Relaxed structures from a DFT study of F on O's site in amorphous In-Ga-Zn oxide (In:Ga:Zn = 2:1:2)

They can include metastable forms and reference structures, such as a clean host or a free molecule. Learned potentials proposed many of the starting structures, and made any amorphous part.

A periodic cell (FGa14In28O90Zn28, charge +1), relaxed in r2SCAN:
161
Lattice="12.7405 0 0 0 12.7405 0 0 0 12.7405" pbc="T T T"
O 5.98 7.225 0.088
Ga 8.014 11.752 0.341
Ga 3.176 1.422 0.397
O 2.183 12.592 0.395
O 1.335 9.616 0.567
In 1.65 4.803 0.671
O 11.856 11.97 0.664
O 12.606 3.655 0.812
In 11.042 5.373 0.782
O 9.732 7.188 1.042
Zn 4.266 7.74 0.957
Ga 8.319 2.523 1.122
O 3.033 3.174 1.101
O 0.369 6.477 1.077
O 10.101 1.846 1.245
O 7.713 0.567 1.306
In 7.721 6.464 1.298
In 4.853 4.294 1.411
O 3.431 5.973 1.368
O 9.336 10.915 1.381
O 9.002 4.394 1.615
O 6.474 2.782 1.842
In 0.204 10.694 1.991
O 7.571 8.517 2.089
In 10.213 0.022 2.217
O 3.889 0.992 2.211
In 9.613 8.967 2.196
In 6.004 0.756 2.482
O 6.348 5.457 2.465
O 11.752 8.955 2.45
O 4.463 8.552 2.7
In 12.591 3.413 2.911
O 11.37 5.174 2.871
Zn 12.698 7.101 2.873
Zn 3.408 12.03 3.047
O 1.686 4.412 3.109
O 5.383 11.532 3.08
O 0.933 1.634 3.163
O 1.903 10.827 3.304
In 2.795 2.518 3.381
Ga 6.703 3.896 3.416
Ga 9.776 4.125 3.359
In 3.004 5.993 3.439
In 6.229 9.422 3.382
O 11.635 11.728 3.385
Zn 2.864 9.128 3.531
O 4.568 3.69 3.567
O 1.724 7.59 3.686
O 8.295 2.982 3.76
O 8.927 0.04 3.916
O 10.97 2.698 4.005
Zn 12.676 0.377 4.113
O 9.582 9.161 4.351
Zn 11.546 9.239 4.483
O 9.441 5.458 4.693
O 12.146 7.295 4.742
Zn 9 11.034 4.653
O 6.081 1.323 4.769
O 7.065 10.601 4.964
O 3.466 12.418 5.01
O 6.574 7.939 5.052
O 6.54 4.308 5.241
In 8.243 1.433 5.251
O 3.754 6.016 5.292
In 5.504 12.036 5.34
Ga 11.04 6.052 5.448
O 2.853 2.504 5.612
Zn 1.088 7.939 5.627
In 1.917 11.119 5.59
In 4.88 2.985 5.653
O 2.937 9.261 5.663
O 0.128 9.837 5.739
Zn 11.183 2.843 5.893
In 5.733 6.182 5.912
In 8.547 7.935 5.851
O 0.386 12.652 5.882
Zn 8.353 4.533 6.038
O 11.884 4.68 6.279
O 9.904 11.377 6.397
O 9.263 2.833 6.505
Zn 6.149 9.255 6.581
O 10.278 7.221 6.679
Zn 2.84 5.315 6.809
In 1.681 1.302 6.898
O 7.453 0.114 6.978
O 7.667 6.155 6.954
O 5.303 10.858 7.057
In 11.844 11.149 7.089
O 12.483 2.33 7.228
O 4.702 4.494 7.207
O 1.923 7.177 7.319
Ga 3.257 8.454 7.284
O 4.997 7.663 7.361
O 7.972 9.357 7.383
Ga 8.381 11.221 7.393
O 2.179 11.883 7.617
Ga 12.738 4.217 7.859
O 6.868 2.764 8.002
O 4.637 0.693 8.211
O 1.793 4.526 8.151
Ga 6.428 0.972 8.315
Zn 8.822 2.874 8.424
In 11.156 7.683 8.443
O 11.932 9.527 8.502
In 3.989 11.357 8.521
Ga 5.683 4.041 8.663
Zn 8.256 6.109 8.804
O 12.062 12.294 8.782
O 12.284 6.012 8.878
O 3.328 9.393 8.855
O 1.718 1.463 9.021
Ga 5.267 7.241 9.144
In 11.689 1.511 9.177
O 8.51 11.2 9.21
O 9.612 1.384 9.341
Zn 1.214 12.28 9.277
O 6.308 5.655 9.448
O 9.075 4.47 9.495
In 1.619 6.236 9.477
O 9.335 7.587 9.501
Zn 8.111 9.258 9.52
O 12.257 3.507 9.552
Zn 3.572 1.397 9.723
O 4.851 3.031 9.93
O 3.706 6.674 9.938
O 6.242 8.557 9.924
Ga 8.7 0.023 10.15
O 6.885 0.641 10.126
Zn 12.71 9.796 10.191
Zn 11.438 5.026 10.424
Zn 1.116 2.791 10.624
O 1.21 8.056 10.616
Zn 3.147 8.477 10.568
O 3.918 11.89 10.587
O 1.062 11.23 10.864
Zn 3.583 4.022 11.128
O 1.796 4.764 11.222
Zn 5.65 12.309 11.208
O 12.431 1.468 11.272
Ga 8.817 4.247 11.326
O 2.821 2.101 11.415
Zn 6.113 2.62 11.406
Zn 6.223 5.864 11.457
In 9.685 7.719 11.632
O 8.355 9.285 11.612
O 11.431 6.534 11.682
O 11.349 9.294 11.663
O 9.259 12.254 11.793
O 10.531 4.021 11.897
O 8.171 5.901 11.883
O 7.891 2.829 12.024
In 6.297 9.116 11.969
O 5.243 4.341 12.13
O 4.045 9.146 12.176
In 2.716 10.82 12.153
Zn 0.42 12.689 12.172
Zn 10.6 10.923 12.309
F 5.109 1.173 12.5
In 0.179 8.044 12.47
O 6.383 11.145 12.531
Zn 11.36 2.359 12.605

A periodic cell (FGa14In28O90Zn28, charge +1), relaxed in HSE06:
161
Lattice="12.7405 0 0 0 12.7405 0 0 0 12.7405" pbc="T T T"
O 5.978 7.252 0.084
Ga 3.169 1.428 0.389
Ga 8.007 11.751 0.352
O 2.195 12.593 0.371
O 1.316 9.622 0.546
In 1.649 4.811 0.67
O 11.862 11.94 0.654
O 12.609 3.666 0.813
In 11.031 5.373 0.784
O 9.71 7.189 1.048
Zn 4.266 7.75 0.969
Ga 8.332 2.509 1.123
O 3.03 3.186 1.085
O 0.386 6.485 1.065
O 10.099 1.801 1.236
O 7.695 0.559 1.315
In 7.702 6.499 1.29
In 4.845 4.294 1.426
O 3.434 5.973 1.396
O 9.325 10.905 1.392
O 9.026 4.356 1.628
O 6.487 2.776 1.857
In 0.197 10.675 1.986
O 7.576 8.515 2.12
O 3.88 1.004 2.2
In 9.609 8.96 2.21
In 10.213 12.739 2.219
O 6.367 5.446 2.437
In 5.988 0.769 2.479
O 11.74 8.951 2.463
O 4.467 8.603 2.692
In 12.595 3.424 2.9
O 11.385 5.195 2.851
Zn 12.686 7.086 2.876
Zn 3.406 12.025 3.03
O 1.685 4.402 3.114
O 5.39 11.556 3.068
O 0.931 1.653 3.155
O 1.894 10.821 3.288
In 2.789 2.514 3.375
Ga 6.728 3.902 3.403
Ga 9.793 4.133 3.364
In 6.231 9.43 3.381
O 11.652 11.741 3.358
O 4.558 3.675 3.549
In 2.981 5.977 3.451
Zn 2.855 9.12 3.538
O 1.723 7.575 3.685
O 8.304 3.004 3.803
O 8.962 0.052 3.938
O 10.994 2.743 4.013
Zn 12.7 0.372 4.101
O 9.573 9.159 4.356
Zn 11.54 9.219 4.494
O 9.465 5.459 4.698
Zn 8.99 11.038 4.667
O 6.08 1.324 4.785
O 12.153 7.287 4.761
O 7.049 10.609 4.945
O 3.464 12.391 4.986
O 6.58 7.946 5.059
O 6.519 4.329 5.218
In 8.235 1.431 5.253
O 3.774 5.986 5.277
In 5.49 12.037 5.316
Ga 11.037 6.066 5.477
O 2.865 2.47 5.6
In 4.87 3.006 5.623
Zn 1.093 7.951 5.629
In 1.917 11.123 5.585
O 2.91 9.259 5.667
O 0.123 9.853 5.739
Zn 11.165 2.87 5.91
In 5.739 6.194 5.906
In 8.54 7.949 5.862
O 0.403 12.656 5.873
Zn 8.342 4.524 6.007
O 11.859 4.698 6.326
O 9.917 11.352 6.403
O 9.248 2.824 6.511
Zn 6.148 9.272 6.578
O 10.272 7.251 6.684
Zn 2.861 5.339 6.832
In 1.67 1.305 6.891
O 7.669 6.153 6.945
O 7.48 0.112 6.993
O 5.275 10.867 7.025
In 11.849 11.141 7.091
O 12.488 2.338 7.23
O 4.711 4.478 7.201
O 1.935 7.177 7.316
Ga 3.256 8.461 7.284
O 4.992 7.663 7.351
O 7.965 9.37 7.378
Ga 8.405 11.225 7.408
O 2.193 11.892 7.602
Ga 0.003 4.215 7.873
O 6.874 2.759 8.026
O 4.657 0.685 8.225
O 1.788 4.548 8.162
Ga 6.441 0.966 8.316
Zn 8.825 2.86 8.439
In 11.148 7.684 8.451
O 11.927 9.52 8.502
In 3.991 11.366 8.509
Ga 5.686 4.036 8.66
Zn 8.254 6.094 8.801
O 3.336 9.405 8.842
O 12.077 12.311 8.75
O 12.282 6.029 8.902
O 1.729 1.469 9.004
Ga 5.262 7.239 9.129
In 11.695 1.511 9.178
O 8.552 11.186 9.215
Zn 1.221 12.284 9.26
O 9.63 1.371 9.353
O 6.296 5.657 9.446
O 9.064 4.461 9.513
In 1.615 6.236 9.489
O 9.339 7.574 9.506
Zn 8.115 9.249 9.526
O 12.253 3.505 9.554
Zn 3.58 1.422 9.704
O 4.862 3.044 9.941
O 3.698 6.684 9.916
O 6.231 8.554 9.914
O 6.901 0.608 10.113
Ga 8.71 0.009 10.154
Zn 12.71 9.783 10.193
Zn 11.431 5.026 10.43
Zn 1.116 2.786 10.624
O 1.207 8.046 10.62
Zn 3.145 8.481 10.552
O 3.924 11.863 10.575
O 1.067 11.228 10.845
Zn 3.583 4.015 11.147
O 1.8 4.773 11.233
Zn 5.649 12.303 11.2
O 12.432 1.463 11.269
Ga 8.814 4.248 11.342
O 2.823 2.105 11.407
Zn 6.103 2.64 11.437
Zn 6.218 5.87 11.463
In 9.681 7.712 11.638
O 8.338 9.249 11.61
O 11.413 6.53 11.706
O 11.346 9.277 11.664
O 9.247 12.232 11.798
O 10.527 4.023 11.907
O 8.16 5.893 11.903
In 6.278 9.123 11.943
O 7.889 2.831 12.035
In 2.706 10.823 12.138
O 5.237 4.355 12.153
O 4.029 9.156 12.167
Zn 0.416 12.673 12.166
Zn 10.591 10.907 12.317
F 5.102 1.173 12.489
In 0.178 8.039 12.464
O 6.393 11.133 12.516
Zn 11.363 2.363 12.61

A periodic cell (FGa14In28O90Zn28, charge -1), relaxed in r2SCAN:
161
Lattice="12.7405 0 0 0 12.7405 0 0 0 12.7405" pbc="T T T"
O 6.023 7.327 0.07
Ga 3.155 1.435 0.387
O 2.151 12.601 0.399
O 1.303 9.624 0.547
Ga 7.917 11.624 0.499
In 1.654 4.821 0.64
O 11.821 11.952 0.637
O 12.612 3.658 0.8
In 11.044 5.383 0.753
Zn 4.286 7.771 0.913
O 6.489 10.565 0.917
O 0.361 6.482 1.043
O 9.776 7.179 1.005
Ga 8.305 2.484 1.129
O 3.028 3.212 1.072
O 10.095 1.825 1.24
O 7.683 0.542 1.349
O 3.446 5.995 1.337
In 7.726 6.472 1.303
In 4.861 4.299 1.361
O 9.395 10.867 1.455
O 8.986 4.37 1.61
O 6.452 2.779 1.832
In 0.189 10.689 1.979
In 10.221 0 2.213
O 3.806 1.057 2.219
In 9.661 8.91 2.257
In 5.926 0.786 2.439
O 6.33 5.435 2.432
O 7.704 8.296 2.365
O 11.791 8.932 2.493
O 4.492 8.629 2.629
O 11.351 5.175 2.848
In 12.583 3.438 2.9
Zn 0.011 7.106 2.854
In 6.264 9.707 2.945
O 1.674 4.459 3.094
Zn 3.263 12.14 3.083
O 0.925 1.667 3.184
O 5.21 11.675 3.154
Ga 9.761 4.112 3.347
O 1.879 10.818 3.319
In 2.774 2.583 3.393
Ga 6.681 3.895 3.411
In 3.063 6 3.414
O 11.676 11.75 3.37
Zn 2.918 9.149 3.512
O 4.563 3.71 3.56
O 1.775 7.598 3.653
O 8.277 2.968 3.754
O 8.969 0.032 3.936
O 10.969 2.699 3.997
Zn 12.67 0.405 4.133
O 9.641 9.177 4.415
Zn 11.578 9.195 4.526
O 9.453 5.423 4.704
O 12.204 7.242 4.735
Zn 8.957 11.012 4.664
O 6.056 1.343 4.785
O 7.002 10.607 4.788
O 6.606 7.876 5.078
O 3.345 12.517 5.069
In 8.225 1.413 5.244
O 6.541 4.3 5.24
O 3.766 5.989 5.286
In 5.426 12.066 5.309
Ga 11.054 6.034 5.438
O 2.822 2.583 5.62
Zn 1.141 7.91 5.605
O 2.92 9.242 5.649
In 1.887 11.094 5.597
In 4.872 2.987 5.663
In 8.543 7.909 5.835
O 0.134 9.811 5.779
Zn 11.175 2.812 5.89
In 5.753 6.178 5.933
O 0.36 12.643 5.896
Zn 8.357 4.501 6.054
O 11.884 4.65 6.265
Zn 6.174 9.303 6.347
O 9.907 11.435 6.391
O 9.263 2.794 6.523
O 10.303 7.234 6.644
Zn 2.845 5.289 6.799
In 1.723 1.27 6.875
O 7.446 0.099 6.973
O 7.699 6.099 6.992
O 5.237 10.811 6.953
In 11.83 11.152 7.091
O 12.48 2.3 7.225
O 4.702 4.478 7.223
O 1.94 7.164 7.311
Ga 3.285 8.442 7.271
O 7.958 9.407 7.333
O 4.988 7.632 7.359
Ga 8.413 11.243 7.418
O 2.163 11.853 7.619
Ga 12.736 4.184 7.845
O 6.883 2.764 8.015
O 4.629 0.7 8.101
O 1.784 4.511 8.141
Ga 6.413 0.972 8.297
In 11.142 7.668 8.438
Zn 8.825 2.847 8.455
O 11.875 9.53 8.504
In 4.005 11.356 8.478
Ga 5.671 4.01 8.685
O 12.267 5.989 8.844
Zn 8.233 6.086 8.844
O 3.338 9.399 8.834
O 12.06 12.279 8.799
O 1.736 1.456 9.003
Ga 5.262 7.211 9.13
In 11.663 1.491 9.18
O 8.547 11.211 9.229
Zn 1.222 12.285 9.277
O 9.588 1.364 9.425
O 12.237 3.491 9.541
O 9.112 4.455 9.524
O 6.294 5.613 9.466
In 1.603 6.223 9.461
O 9.32 7.581 9.485
Zn 8.081 9.263 9.505
Zn 3.584 1.3 9.758
O 4.831 2.963 9.919
O 3.687 6.668 9.923
O 6.291 8.455 9.935
O 6.827 0.649 10.121
Ga 8.627 0.01 10.232
Zn 12.649 9.834 10.188
Zn 11.354 5.009 10.371
Zn 3.112 8.476 10.531
O 3.878 12.011 10.516
Zn 1.114 2.784 10.592
O 1.174 8.051 10.57
O 1.046 11.231 10.859
Zn 3.592 3.995 11.114
Zn 5.73 11.974 11.116
O 1.803 4.76 11.197
O 12.42 1.466 11.266
O 2.792 2.104 11.415
Zn 6.099 2.49 11.386
Ga 8.788 4.224 11.357
Zn 6.207 5.93 11.476
O 11.416 6.527 11.626
In 9.66 7.728 11.622
O 8.362 9.322 11.592
O 11.33 9.3 11.659
O 10.515 4.008 11.904
O 8.163 5.888 11.889
In 6.251 9.294 11.93
O 9.102 12.188 11.89
O 7.872 2.792 12.032
O 5.267 4.333 12.083
O 3.972 9.154 12.134
In 2.704 10.845 12.141
Zn 0.385 12.674 12.164
Zn 10.5 10.884 12.343
In 0.165 8.046 12.428
F 5.071 1.114 12.539
Zn 11.356 2.359 12.607

A periodic cell (FGa14In28O90Zn28, charge -1), relaxed in HSE06:
161
Lattice="12.7405 0 0 0 12.7405 0 0 0 12.7405" pbc="T T T"
O 6.015 7.38 0.056
Ga 3.142 1.448 0.383
O 2.163 12.6 0.375
O 1.279 9.63 0.529
Ga 7.923 11.629 0.527
In 1.655 4.836 0.638
O 11.822 11.914 0.627
O 12.615 3.674 0.801
In 11.024 5.382 0.762
Zn 4.283 7.802 0.915
O 6.518 10.559 0.935
O 0.378 6.491 1.035
O 9.742 7.175 1.019
Ga 8.327 2.468 1.13
O 3.029 3.235 1.054
O 10.103 1.77 1.228
In 7.678 6.548 1.284
O 7.669 0.546 1.359
In 4.86 4.306 1.369
O 3.455 6.003 1.364
O 9.399 10.86 1.478
O 9.024 4.304 1.625
O 6.466 2.782 1.854
In 0.178 10.664 1.974
O 3.777 1.077 2.217
In 10.233 12.718 2.222
In 9.651 8.901 2.276
In 5.894 0.811 2.397
O 6.359 5.428 2.398
O 7.698 8.313 2.399
O 11.775 8.923 2.507
O 4.493 8.686 2.618
O 11.367 5.197 2.834
In 12.586 3.453 2.887
Zn 0 7.089 2.861
In 6.261 9.747 2.913
O 1.672 4.454 3.099
O 5.214 11.721 3.127
Zn 3.254 12.138 3.065
O 0.921 1.69 3.169
O 1.869 10.809 3.301
O 11.703 11.764 3.348
In 2.763 2.588 3.391
Ga 6.709 3.908 3.401
Ga 9.78 4.115 3.357
In 3.049 5.982 3.426
O 4.55 3.71 3.54
Zn 2.909 9.137 3.521
O 1.777 7.579 3.658
O 8.285 2.994 3.811
O 9.008 0.044 3.96
O 10.996 2.739 4.006
Zn 12.695 0.409 4.121
O 9.631 9.172 4.425
Zn 11.568 9.176 4.54
O 9.479 5.421 4.712
Zn 8.945 11.014 4.677
O 6.052 1.352 4.82
O 12.208 7.237 4.756
O 6.982 10.624 4.754
O 3.341 12.484 5.041
O 6.626 7.869 5.106
In 8.216 1.409 5.248
O 6.518 4.323 5.219
O 3.786 5.962 5.276
In 5.409 12.079 5.276
Ga 11.055 6.043 5.468
O 2.831 2.542 5.606
In 4.861 3.007 5.634
Zn 1.143 7.919 5.609
In 1.879 11.097 5.585
O 2.897 9.243 5.654
O 0.127 9.83 5.776
Zn 11.158 2.838 5.909
In 5.761 6.185 5.935
In 8.544 7.915 5.861
O 0.371 12.653 5.886
Zn 8.346 4.49 6.027
O 11.865 4.665 6.312
Zn 6.189 9.335 6.319
O 9.924 11.405 6.398
O 9.252 2.783 6.533
O 10.304 7.254 6.655
Zn 2.865 5.32 6.829
In 1.705 1.276 6.875
O 5.218 10.826 6.909
O 7.485 0.096 6.987
O 7.704 6.084 6.993
In 11.839 11.148 7.095
O 12.48 2.308 7.235
O 4.702 4.448 7.22
O 1.947 7.165 7.309
Ga 3.285 8.445 7.27
O 7.954 9.422 7.326
O 4.972 7.615 7.351
Ga 8.442 11.245 7.436
O 2.161 11.863 7.596
Ga -0.001 4.181 7.864
O 6.89 2.757 8.032
O 4.649 0.696 8.082
O 1.777 4.532 8.153
Ga 6.425 0.965 8.285
In 11.142 7.668 8.448
In 3.997 11.371 8.435
Zn 8.827 2.834 8.474
O 11.882 9.521 8.5
Ga 5.666 3.987 8.684
O 3.353 9.416 8.815
O 12.076 12.295 8.772
O 12.265 6.002 8.876
Zn 8.225 6.071 8.852
O 1.75 1.46 8.988
Ga 5.261 7.19 9.111
In 11.664 1.488 9.188
O 8.592 11.193 9.237
Zn 1.234 12.29 9.266
O 9.6 1.347 9.438
O 12.232 3.486 9.548
O 6.276 5.589 9.46
In 1.599 6.216 9.481
O 9.335 7.562 9.492
Zn 8.086 9.249 9.522
O 9.102 4.446 9.551
Zn 3.596 1.293 9.754
O 4.842 2.953 9.935
O 3.677 6.679 9.899
O 6.322 8.379 9.938
O 6.835 0.621 10.097
Zn 12.651 9.816 10.191
Ga 8.625 12.735 10.237
Zn 11.338 5.005 10.38
Zn 3.113 8.481 10.507
O 3.852 12.03 10.462
Zn 1.115 2.775 10.588
O 1.171 8.039 10.575
O 1.046 11.227 10.842
Zn 5.737 11.867 10.994
Zn 3.597 3.979 11.14
O 1.812 4.771 11.209
O 12.419 1.457 11.265
O 2.784 2.109 11.412
Zn 6.096 2.486 11.407
Ga 8.777 4.227 11.382
Zn 6.197 5.958 11.473
In 9.662 7.715 11.629
O 8.376 9.292 11.601
O 11.399 6.517 11.658
O 11.335 9.28 11.659
O 10.505 4.01 11.918
O 8.147 5.884 11.913
In 6.248 9.352 11.889
O 9.08 12.163 11.896
O 7.869 2.789 12.044
O 5.267 4.355 12.099
O 3.93 9.168 12.124
In 2.691 10.851 12.124
Zn 0.376 12.654 12.162
Zn 10.483 10.858 12.35
In 0.167 8.04 12.425
F 5.055 1.155 12.582
Zn 11.362 2.366 12.612
